Relaxed structures: F-43m YPtSb(110) on Pnma La2TiO5(001)

3 cells of YPtSb(110) on 2 of La2TiO5(001), with [1-1-2] along [010]; the film is strained by −2.5% and −3.3% in the plane and +2.7% along its normal. The learned potential PET-MAD placed the film on the substrate, for up to three pairs of terminations. DFT then relaxed up to 6 Å on each side of the interface, with the rest of the substrate held and the rest of the film rigid, and the same atoms of each slab alone.

The interface (32 La, 80 O, 30 Pt, 30 Sb, 16 Ti and 30 Y atoms), relaxed in r2SCAN+rVV10:
218
Lattice="7.8388 0 0 0 10.9959 0 0 0 60.48" pbc="T T F"
O 2.942 2.511 7.59
O 6.861 2.511 7.59
La 0.976 3.834 7.814
La 4.895 3.834 7.814
O 2.947 8.784 8.157
O 6.867 8.784 8.157
O 2.945 5.235 8.453
O 6.864 5.235 8.453
Ti 0.974 8.959 8.584
Ti 4.893 8.959 8.584
O 0.979 10.551 9.292
O 4.898 10.551 9.292
La 2.939 1.129 9.494
La 6.858 1.129 9.494
O 0.978 2.503 9.72
O 4.897 2.503 9.72
O 0.983 7.912 10.02
O 4.902 7.912 10.02
La 2.944 6.413 10.321
La 6.863 6.413 10.321
O 0.984 5.174 11.107
O 4.904 5.174 11.107
O 2.937 2.94 11.407
O 6.856 2.94 11.407
Ti 0.994 3.421 11.391
Ti 4.913 3.421 11.391
O 2.939 10.926 11.658
O 6.859 10.926 11.658
La 0.98 9.537 12.082
La 4.899 9.537 12.082
O 2.94 8.006 12.396
O 6.86 8.006 12.396
O 0.98 3.003 13.18
O 4.899 3.003 13.18
La 2.939 1.494 13.485
La 6.859 1.494 13.485
O 0.98 0.092 13.953
O 4.899 0.092 13.953
Ti 2.939 7.625 14.244
Ti 6.859 7.625 14.244
O 0.98 8.112 14.206
O 4.899 8.112 14.206
O 2.939 5.906 14.723
O 6.859 5.906 14.723
La 0.98 4.445 15.231
La 4.899 4.445 15.231
O 2.939 3.089 15.393
O 6.859 3.089 15.393
O 2.939 8.587 15.874
O 6.859 8.587 15.874
La 0.98 9.943 16.036
La 4.899 9.943 16.036
O 2.939 0.408 16.544
O 6.859 0.408 16.544
Ti 2.939 2.127 17.023
Ti 6.859 2.127 17.023
O 0.98 2.614 17.061
O 4.899 2.614 17.061
O 0.98 5.59 17.314
O 4.899 5.59 17.314
La 2.939 6.992 17.782
La 6.859 6.992 17.782
O 0.98 8.501 18.088
O 4.899 8.501 18.088
O 2.939 2.495 18.869
O 6.859 2.495 18.869
La 0.98 4.004 19.174
La 4.899 4.004 19.174
O 2.939 5.406 19.641
O 6.859 5.406 19.641
O 2.939 8.382 19.895
O 6.859 8.382 19.895
Ti 0.98 8.868 19.933
Ti 4.899 8.868 19.933
O 0.98 10.588 20.412
O 4.899 10.588 20.412
La 2.939 1.053 20.92
La 6.859 1.053 20.92
O 0.98 2.409 21.082
O 4.899 2.409 21.082
O 0.98 7.906 21.563
O 4.899 7.906 21.563
La 2.939 6.551 21.725
La 6.859 6.551 21.725
O 0.98 5.09 22.233
O 4.899 5.09 22.233
Ti 0.98 3.371 22.712
Ti 4.899 3.371 22.712
O 2.939 2.884 22.75
O 6.859 2.884 22.75
O 2.939 10.904 23.004
O 6.859 10.904 23.004
La 0.98 9.502 23.471
La 4.899 9.502 23.471
O 2.939 7.993 23.776
O 6.859 7.993 23.776
O 4.895 2.97 24.548
O 0.98 2.996 24.62
La 2.926 1.456 24.92
La 6.857 1.454 24.925
O 0.958 0.072 25.235
O 4.915 0.019 25.309
O 4.902 7.18 25.395
Ti 6.77 7.443 25.529
Ti 2.837 7.507 25.559
O 0.993 8.064 25.564
O 7.158 5.716 25.84
La 4.951 4.767 26.257
O 2.68 5.882 26.432
La 0.873 4.304 26.929
O 3.161 8.659 26.904
O 6.687 8.588 27.038
O 3.188 3.189 27.101
O 6.58 3.076 27.154
La 1.008 9.817 27.279
O 2.782 0.484 27.43
La 4.872 10.237 27.623
O 7.006 0.377 27.659
O 5.167 5.905 28.19
Ti 2.939 1.989 28.395
O 0.994 2.328 28.387
Ti 7.007 1.938 28.523
La 3.177 6.8 28.717
O 4.723 1.466 28.985
O 0.302 5.356 29.06
La 6.787 7.343 29.069
O 1.323 8.273 29.204
O 4.656 8.583 29.253
Y 7.513 4.64 31.033
Y 4.787 1.092 31.144
Pt 7.416 1.91 31.28
Sb 2.225 2.775 31.335
Y 1.982 8.488 31.271
Pt 4.693 9.203 31.423
Sb 7.326 10.201 31.439
Pt 2.276 5.548 31.6
Sb 4.873 6.389 31.601
Y 0.917 1.01 33.701
Pt 3.604 1.837 33.734
Sb 6.184 2.793 33.699
Sb 0.893 6.466 33.722
Y 6.121 8.339 33.738
Sb 3.545 10.12 33.684
Y 3.529 4.612 33.776
Pt 6.21 5.498 33.792
Pt 0.949 9.216 33.816
Y 4.851 0.968 36.12
Pt 7.5 1.852 36.118
Sb 2.274 2.764 36.12
Y 7.464 4.634 36.12
Pt 2.274 5.517 36.118
Sb 4.887 6.429 36.12
Y 2.238 8.299 36.12
Pt 4.887 9.182 36.118
Sb 7.5 10.094 36.12
Y 0.931 0.968 38.504
Pt 3.58 1.852 38.503
Sb 6.193 2.764 38.504
Y 3.544 4.634 38.504
Pt 6.193 5.517 38.503
Sb 0.967 6.429 38.504
Y 6.157 8.299 38.504
Pt 0.968 9.182 38.503
Sb 3.58 10.094 38.504
Y 4.851 0.968 40.889
Pt 7.5 1.852 40.887
Sb 2.274 2.764 40.889
Y 7.464 4.634 40.889
Pt 2.274 5.517 40.887
Sb 4.887 6.429 40.889
Y 2.238 8.299 40.889
Pt 4.887 9.182 40.887
Sb 7.5 10.094 40.889
Y 0.931 0.968 43.273
Pt 3.58 1.852 43.272
Sb 6.193 2.764 43.273
Y 3.544 4.634 43.273
Pt 6.193 5.517 43.272
Sb 0.967 6.429 43.273
Y 6.157 8.299 43.273
Pt 0.968 9.182 43.272
Sb 3.58 10.094 43.273
Y 4.851 0.968 45.658
Pt 7.5 1.852 45.656
Sb 2.274 2.764 45.658
Y 7.464 4.634 45.658
Pt 2.274 5.517 45.656
Sb 4.887 6.429 45.658
Y 2.238 8.299 45.658
Pt 4.887 9.182 45.656
Sb 7.5 10.094 45.658
Y 0.931 0.968 48.042
Pt 3.58 1.852 48.041
Sb 6.193 2.764 48.042
Y 3.544 4.634 48.042
Pt 6.193 5.517 48.041
Sb 0.967 6.429 48.042
Y 6.157 8.299 48.042
Pt 0.968 9.182 48.041
Sb 3.58 10.094 48.042
Y 4.867 0.96 50.407
Pt 7.528 1.835 50.439
Sb 2.264 2.77 50.417
Y 7.48 4.625 50.407
Pt 2.302 5.5 50.439
Sb 4.877 6.435 50.417
Y 2.255 8.29 50.407
Pt 4.915 9.165 50.439
Sb 7.49 10.101 50.417
Pt 3.616 1.827 52.621
Pt 6.229 5.492 52.621
Pt 1.004 9.158 52.621
Y 0.924 0.976 52.824
Y 3.537 4.641 52.824
Y 6.15 8.306 52.824
Sb 6.19 2.762 52.917
Sb 0.964 6.427 52.917
Sb 3.577 10.092 52.917

The strained slab of F-43m YPtSb(110) alone (30 Pt, 30 Sb and 30 Y atoms), relaxed in r2SCAN+rVV10:
90
Lattice="7.8388 0 0 0 10.9959 0 0 0 35.84" pbc="T T F"
Sb 2.228 2.758 7.051
Sb 4.841 6.423 7.051
Sb 7.454 10.089 7.051
Y 4.785 0.978 7.207
Y 7.399 4.644 7.207
Y 2.173 8.309 7.207
Pt 7.441 1.856 7.417
Pt 2.216 5.521 7.417
Pt 4.829 9.186 7.417
Y 0.878 0.978 9.575
Pt 3.56 1.836 9.589
Sb 6.107 2.793 9.576
Y 3.49 4.644 9.575
Pt 6.173 5.501 9.589
Sb 0.882 6.458 9.576
Y 6.103 8.309 9.575
Pt 0.947 9.166 9.589
Sb 3.495 10.123 9.576
Y 4.79 0.981 11.961
Pt 7.44 1.864 11.959
Sb 2.214 2.776 11.961
Y 7.404 4.646 11.961
Pt 2.214 5.529 11.959
Sb 4.827 6.441 11.961
Y 2.178 8.312 11.961
Pt 4.827 9.195 11.959
Sb 7.439 10.107 11.961
Y 0.871 0.981 14.345
Pt 3.52 1.864 14.344
Sb 6.133 2.776 14.345
Y 3.484 4.646 14.345
Pt 6.133 5.529 14.344
Sb 0.907 6.441 14.345
Y 6.097 8.312 14.345
Pt 0.907 9.195 14.344
Sb 3.52 10.107 14.345
Y 4.79 0.981 16.73
Pt 7.44 1.864 16.728
Sb 2.214 2.776 16.73
Y 7.404 4.646 16.73
Pt 2.214 5.529 16.728
Sb 4.827 6.441 16.73
Y 2.178 8.312 16.73
Pt 4.827 9.195 16.728
Sb 7.439 10.107 16.73
Y 0.871 0.981 19.114
Pt 3.52 1.864 19.113
Sb 6.133 2.776 19.114
Y 3.484 4.646 19.114
Pt 6.133 5.529 19.113
Sb 0.907 6.441 19.114
Y 6.097 8.312 19.114
Pt 0.907 9.195 19.113
Sb 3.52 10.107 19.114
Y 4.79 0.981 21.498
Pt 7.44 1.864 21.497
Sb 2.214 2.776 21.498
Y 7.404 4.646 21.498
Pt 2.214 5.529 21.497
Sb 4.827 6.441 21.498
Y 2.178 8.312 21.498
Pt 4.827 9.195 21.497
Sb 7.439 10.107 21.498
Y 0.871 0.981 23.883
Pt 3.52 1.864 23.881
Sb 6.133 2.776 23.883
Y 3.484 4.646 23.883
Pt 6.133 5.529 23.881
Sb 0.907 6.441 23.883
Y 6.097 8.312 23.883
Pt 0.907 9.195 23.881
Sb 3.52 10.107 23.883
Y 4.807 0.972 26.247
Y 7.42 4.638 26.247
Y 2.195 8.303 26.247
Pt 7.468 1.847 26.28
Sb 2.204 2.782 26.258
Pt 2.242 5.512 26.28
Sb 4.817 6.448 26.258
Pt 4.855 9.178 26.28
Sb 7.43 10.113 26.258
Pt 3.556 1.839 28.462
Pt 6.169 5.505 28.462
Pt 0.944 9.17 28.462
Y 0.864 0.988 28.665
Y 3.477 4.653 28.665
Y 6.09 8.319 28.665
Sb 6.13 2.774 28.758
Sb 0.904 6.439 28.758
Sb 3.517 10.105 28.758

The interface (32 La, 80 O, 30 Pt, 30 Sb, 16 Ti and 30 Y atoms), relaxed in r2SCAN+rVV10:
218
Lattice="7.8388 0 0 0 10.9959 0 0 0 64" pbc="T T F"
La 2.939 7.465 7.351
La 6.859 7.465 7.351
O 0.976 6.422 7.692
O 4.895 6.422 7.692
O 0.981 9.132 7.853
O 4.9 9.132 7.853
O 2.94 8.225 9.581
O 6.86 8.225 9.581
Ti 0.977 8.872 9.618
Ti 4.897 8.872 9.618
O 0.979 10.458 10.445
O 4.899 10.458 10.445
La 2.939 1.049 10.659
La 6.858 1.049 10.659
O 0.979 2.314 10.768
O 4.898 2.314 10.768
O 0.981 7.804 11.298
O 4.9 7.804 11.298
La 2.941 6.545 11.474
La 6.86 6.545 11.474
O 0.983 5.094 12.03
O 4.902 5.094 12.03
Ti 0.985 3.352 12.332
Ti 4.905 3.352 12.332
O 2.938 2.851 12.401
O 6.858 2.851 12.401
O 2.939 10.923 12.659
O 6.858 10.923 12.659
La 0.98 9.512 13.056
La 4.899 9.512 13.056
O 2.939 7.957 13.397
O 6.859 7.957 13.397
O 0.98 3.003 14.192
O 4.899 3.003 14.192
La 2.939 1.494 14.498
La 6.859 1.494 14.498
O 0.98 0.092 14.965
O 4.899 0.092 14.965
O 0.98 8.112 15.218
O 4.899 8.112 15.218
Ti 2.939 7.625 15.257
Ti 6.859 7.625 15.257
O 2.939 5.906 15.735
O 6.859 5.906 15.735
La 0.98 4.445 16.243
La 4.899 4.445 16.243
O 2.939 3.089 16.405
O 6.859 3.089 16.405
O 2.939 8.587 16.887
O 6.859 8.587 16.887
La 0.98 9.943 17.049
La 4.899 9.943 17.049
O 2.939 0.408 17.557
O 6.859 0.408 17.557
Ti 2.939 2.127 18.035
Ti 6.859 2.127 18.035
O 0.98 2.614 18.074
O 4.899 2.614 18.074
O 0.98 5.59 18.327
O 4.899 5.59 18.327
La 2.939 6.992 18.795
La 6.859 6.992 18.795
O 0.98 8.501 19.1
O 4.899 8.501 19.1
O 2.939 2.495 19.881
O 6.859 2.495 19.881
La 0.98 4.004 20.186
La 4.899 4.004 20.186
O 2.939 5.406 20.654
O 6.859 5.406 20.654
O 2.939 8.382 20.907
O 6.859 8.382 20.907
Ti 0.98 8.868 20.946
Ti 4.899 8.868 20.946
O 0.98 10.588 21.424
O 4.899 10.588 21.424
La 2.939 1.053 21.932
La 6.859 1.053 21.932
O 0.98 2.409 22.094
O 4.899 2.409 22.094
O 0.98 7.906 22.576
O 4.899 7.906 22.576
La 2.939 6.551 22.738
La 6.859 6.551 22.738
O 0.98 5.09 23.246
O 4.899 5.09 23.246
Ti 0.98 3.371 23.724
Ti 4.899 3.371 23.724
O 2.939 2.884 23.763
O 6.859 2.884 23.763
O 2.939 10.904 24.016
O 6.859 10.904 24.016
La 0.98 9.502 24.484
La 4.899 9.502 24.484
O 2.939 7.993 24.789
O 6.859 7.993 24.789
O 0.998 3.027 25.59
O 4.904 3.02 25.587
La 2.951 1.499 25.892
La 6.871 1.485 25.91
O 1.017 0.1 26.332
O 4.895 0.091 26.324
O 4.915 8.13 26.608
O 0.993 8.157 26.598
Ti 2.951 7.676 26.663
Ti 6.882 7.681 26.669
O 2.947 5.936 27.048
O 6.896 5.943 27.065
La 4.937 4.492 27.417
La 0.999 4.458 27.476
O 6.896 3.225 27.632
O 2.96 3.226 27.7
O 2.955 8.742 28.216
O 6.89 8.739 28.228
La 1.01 10.008 28.337
La 4.925 9.99 28.336
O 6.888 0.601 28.556
O 3.04 0.603 28.782
Ti 6.913 2.232 29.309
O 4.984 2.947 29.33
Ti 3.126 2.302 29.363
O 0.956 2.831 29.446
O 6.781 2.042 31.119
O 3.125 2.495 31.162
La 0.978 2.826 32.085
La 5.157 3.312 32.313
O 7.131 4.101 33.053
O 0.902 1.841 34.085
Pt 3.197 3.514 34.548
Sb 2.388 5.963 34.743
Sb 7.668 9.339 35.002
Sb 5.177 1.84 35.095
Y 7.804 3.62 35.11
Y 2.184 0.521 35.163
Y 5.041 7.445 35.184
Pt 7.67 6.557 35.374
Pt 5.003 10.182 35.356
Y 3.581 3.733 37.349
Y 6.275 0.061 37.543
Pt 6.264 2.878 37.549
Sb 6.289 5.566 37.477
Pt 3.739 6.55 37.527
Y 1.052 7.428 37.531
Sb 3.633 9.292 37.468
Pt 1.097 10.222 37.523
Sb 1.037 1.962 37.651
Y 2.341 0.083 39.895
Sb 4.989 1.952 39.895
Pt 2.377 2.864 39.893
Y 7.566 3.748 39.895
Sb 2.377 5.618 39.895
Pt 7.603 6.53 39.893
Y 4.953 7.413 39.895
Sb 7.602 9.283 39.895
Pt 4.99 10.195 39.893
Y 6.26 0.083 42.279
Sb 1.07 1.952 42.279
Pt 6.296 2.864 42.278
Y 3.647 3.748 42.279
Sb 6.296 5.618 42.279
Pt 3.683 6.53 42.278
Y 1.034 7.413 42.279
Sb 3.683 9.283 42.279
Pt 1.07 10.195 42.278
Y 2.341 0.083 44.663
Sb 4.989 1.952 44.663
Pt 2.377 2.864 44.662
Y 7.566 3.748 44.663
Sb 2.377 5.618 44.663
Pt 7.603 6.53 44.662
Y 4.953 7.413 44.663
Sb 7.602 9.283 44.663
Pt 4.99 10.195 44.662
Y 6.26 0.083 47.048
Sb 1.07 1.952 47.048
Pt 6.296 2.864 47.047
Y 3.647 3.748 47.048
Sb 6.296 5.618 47.048
Pt 3.683 6.53 47.047
Y 1.034 7.413 47.048
Sb 3.683 9.283 47.048
Pt 1.07 10.195 47.047
Y 2.341 0.083 49.432
Sb 4.989 1.952 49.432
Pt 2.377 2.864 49.431
Y 7.566 3.748 49.432
Sb 2.377 5.618 49.432
Pt 7.603 6.53 49.431
Y 4.953 7.413 49.432
Sb 7.602 9.283 49.432
Pt 4.99 10.195 49.431
Y 6.26 0.083 51.817
Sb 1.07 1.952 51.817
Pt 6.296 2.864 51.815
Y 3.647 3.748 51.817
Sb 6.296 5.618 51.817
Pt 3.683 6.53 51.815
Y 1.034 7.413 51.817
Sb 3.683 9.283 51.817
Pt 1.07 10.195 51.815
Y 2.357 0.091 54.181
Sb 4.98 1.946 54.191
Pt 2.405 2.882 54.214
Y 7.583 3.756 54.181
Sb 2.367 5.612 54.191
Pt 7.631 6.547 54.214
Y 4.97 7.422 54.181
Sb 7.593 9.277 54.191
Pt 5.018 10.212 54.214
Pt 6.332 2.889 56.396
Pt 3.719 6.554 56.396
Pt 1.106 10.22 56.396
Y 6.253 0.075 56.599
Y 3.64 3.741 56.599
Y 1.027 7.406 56.599
Sb 1.067 1.954 56.692
Sb 6.293 5.62 56.692
Sb 3.68 9.285 56.692

The interface (32 La, 80 O, 30 Pt, 30 Sb, 16 Ti and 30 Y atoms), relaxed in r2SCAN+rVV10:
218
Lattice="7.8388 0 0 0 10.9959 0 0 0 61.44" pbc="T T F"
La 2.944 6.976 6.878
La 6.864 6.976 6.878
O 0.983 8.088 6.965
O 4.902 8.088 6.965
O 2.899 5.631 8.45
O 6.819 5.631 8.45
O 2.946 8.518 8.658
O 6.866 8.518 8.658
Ti 0.978 8.883 8.784
Ti 4.897 8.883 8.784
O 0.981 10.592 9.218
O 4.901 10.592 9.218
La 2.938 1.161 9.807
La 6.858 1.161 9.807
O 0.978 2.38 9.985
O 4.898 2.38 9.985
O 0.983 7.931 10.357
O 4.902 7.931 10.357
La 2.94 6.422 10.574
La 6.859 6.422 10.574
O 0.98 5.184 11.355
O 4.899 5.184 11.355
Ti 0.984 3.417 11.549
Ti 4.904 3.417 11.549
O 2.939 2.945 11.598
O 6.858 2.945 11.598
O 2.939 10.953 11.777
O 6.858 10.953 11.777
La 0.98 9.495 12.285
La 4.899 9.495 12.285
O 2.94 8.036 12.607
O 6.859 8.036 12.607
O 0.98 3.003 13.373
O 4.899 3.003 13.373
La 2.939 1.494 13.679
La 6.859 1.494 13.679
O 0.98 0.092 14.146
O 4.899 0.092 14.146
Ti 2.939 7.625 14.438
Ti 6.859 7.625 14.438
O 0.98 8.112 14.399
O 4.899 8.112 14.399
O 2.939 5.906 14.917
O 6.859 5.906 14.917
La 0.98 4.445 15.424
La 4.899 4.445 15.424
O 2.939 3.089 15.587
O 6.859 3.089 15.587
O 2.939 8.587 16.068
O 6.859 8.587 16.068
La 0.98 9.943 16.23
La 4.899 9.943 16.23
O 2.939 0.408 16.738
O 6.859 0.408 16.738
Ti 2.939 2.127 17.217
Ti 6.859 2.127 17.217
O 0.98 2.614 17.255
O 4.899 2.614 17.255
O 0.98 5.59 17.508
O 4.899 5.59 17.508
La 2.939 6.992 17.976
La 6.859 6.992 17.976
O 0.98 8.501 18.281
O 4.899 8.501 18.281
O 2.939 2.495 19.062
O 6.859 2.495 19.062
La 0.98 4.004 19.368
La 4.899 4.004 19.368
O 2.939 5.406 19.835
O 6.859 5.406 19.835
O 2.939 8.382 20.088
O 6.859 8.382 20.088
Ti 0.98 8.868 20.127
Ti 4.899 8.868 20.127
O 0.98 10.588 20.606
O 4.899 10.588 20.606
La 2.939 1.053 21.113
La 6.859 1.053 21.113
O 0.98 2.409 21.276
O 4.899 2.409 21.276
O 0.98 7.906 21.757
O 4.899 7.906 21.757
La 2.939 6.551 21.919
La 6.859 6.551 21.919
O 0.98 5.09 22.427
O 4.899 5.09 22.427
O 2.939 2.884 22.944
O 6.859 2.884 22.944
Ti 0.98 3.371 22.906
Ti 4.899 3.371 22.906
O 2.939 10.904 23.197
O 6.859 10.904 23.197
La 0.98 9.502 23.665
La 4.899 9.502 23.665
O 2.939 7.993 23.97
O 6.859 7.993 23.97
O 0.978 2.954 24.729
O 4.901 3.023 24.768
La 2.928 1.494 25.048
La 6.876 1.481 25.088
O 1.001 0.039 25.548
O 4.878 0.109 25.544
O 4.892 8.154 25.741
Ti 2.964 7.608 25.82
Ti 6.832 7.612 25.811
O 0.978 8.007 25.782
O 6.74 5.838 26.012
O 3.051 5.85 26.103
La 0.955 4.614 26.646
La 4.934 4.405 26.71
O 2.987 3.126 26.92
O 6.82 3.082 26.923
O 2.961 8.643 27.396
O 6.821 8.662 27.375
La 0.981 9.839 27.545
La 4.878 9.953 27.527
O 6.891 0.432 27.985
O 2.86 0.463 28.228
O 0.904 2.681 28.436
Ti 2.711 2.249 28.52
Ti 6.896 2.097 28.572
O 0.693 5.592 28.619
O 5.043 2.558 28.743
O 2.773 3.157 30.112
La 0.652 4.499 30.383
O 7.217 2.31 30.576
La 4.863 2.891 31.057
O 6.002 4.837 31.251
Y 0.06 1.975 32.833
Y 5.372 5.769 33.038
Sb 0.174 7.631 33.043
Sb 5.328 0.253 33.097
Y 2.704 9.398 33.186
Pt 2.741 1.219 33.348
Sb 2.734 3.996 33.271
Pt 0.156 4.841 33.437
Pt 5.382 8.548 33.369
Sb 1.383 0.289 35.503
Pt 6.702 1.22 35.503
Sb 6.613 3.913 35.522
Sb 4.036 7.578 35.534
Y 4.014 2.067 35.569
Pt 4.064 4.869 35.593
Y 1.393 5.765 35.59
Pt 1.475 8.57 35.554
Y 6.633 9.406 35.555
Sb 5.341 0.28 37.929
Pt 2.728 1.192 37.927
Y 0.079 2.075 37.929
Sb 2.728 3.945 37.929
Pt 0.116 4.857 37.927
Y 5.305 5.74 37.929
Sb 0.115 7.61 37.929
Pt 5.341 8.522 37.927
Y 2.692 9.406 37.929
Sb 1.422 0.28 40.313
Pt 6.648 1.192 40.312
Y 3.999 2.075 40.313
Sb 6.648 3.945 40.313
Pt 4.035 4.857 40.312
Y 1.386 5.74 40.313
Sb 4.035 7.61 40.313
Pt 1.422 8.522 40.312
Y 6.612 9.406 40.313
Sb 5.341 0.28 42.697
Pt 2.728 1.192 42.696
Y 0.079 2.075 42.697
Sb 2.728 3.945 42.697
Pt 0.116 4.857 42.696
Y 5.305 5.74 42.697
Sb 0.115 7.61 42.697
Pt 5.341 8.522 42.696
Y 2.692 9.406 42.697
Sb 1.422 0.28 45.082
Pt 6.648 1.192 45.081
Y 3.999 2.075 45.082
Sb 6.648 3.945 45.082
Pt 4.035 4.857 45.081
Y 1.386 5.74 45.082
Sb 4.035 7.61 45.082
Pt 1.422 8.522 45.081
Y 6.612 9.406 45.082
Sb 5.341 0.28 47.466
Pt 2.728 1.192 47.465
Y 0.079 2.075 47.466
Sb 2.728 3.945 47.466
Pt 0.116 4.857 47.465
Y 5.305 5.74 47.466
Sb 0.115 7.61 47.466
Pt 5.341 8.522 47.465
Y 2.692 9.406 47.466
Pt 6.648 1.192 49.849
Pt 4.035 4.857 49.849
Pt 1.422 8.522 49.849
Sb 1.422 0.28 49.851
Y 3.999 2.075 49.851
Sb 6.648 3.945 49.851
Y 1.386 5.74 49.851
Sb 4.035 7.61 49.851
Y 6.612 9.406 49.851
Sb 5.331 0.274 52.225
Pt 2.757 1.209 52.248
Y 0.096 2.084 52.215
Sb 2.718 3.939 52.225
Pt 0.144 4.874 52.248
Y 5.322 5.749 52.215
Sb 0.105 7.604 52.225
Pt 5.37 8.54 52.248
Y 2.709 9.414 52.215
Pt 6.684 1.217 54.43
Pt 4.071 4.882 54.43
Pt 1.458 8.547 54.43
Y 3.991 2.068 54.633
Y 1.378 5.733 54.633
Y 6.604 9.399 54.633
Sb 1.419 0.282 54.726
Sb 6.645 3.947 54.726
Sb 4.032 7.612 54.726
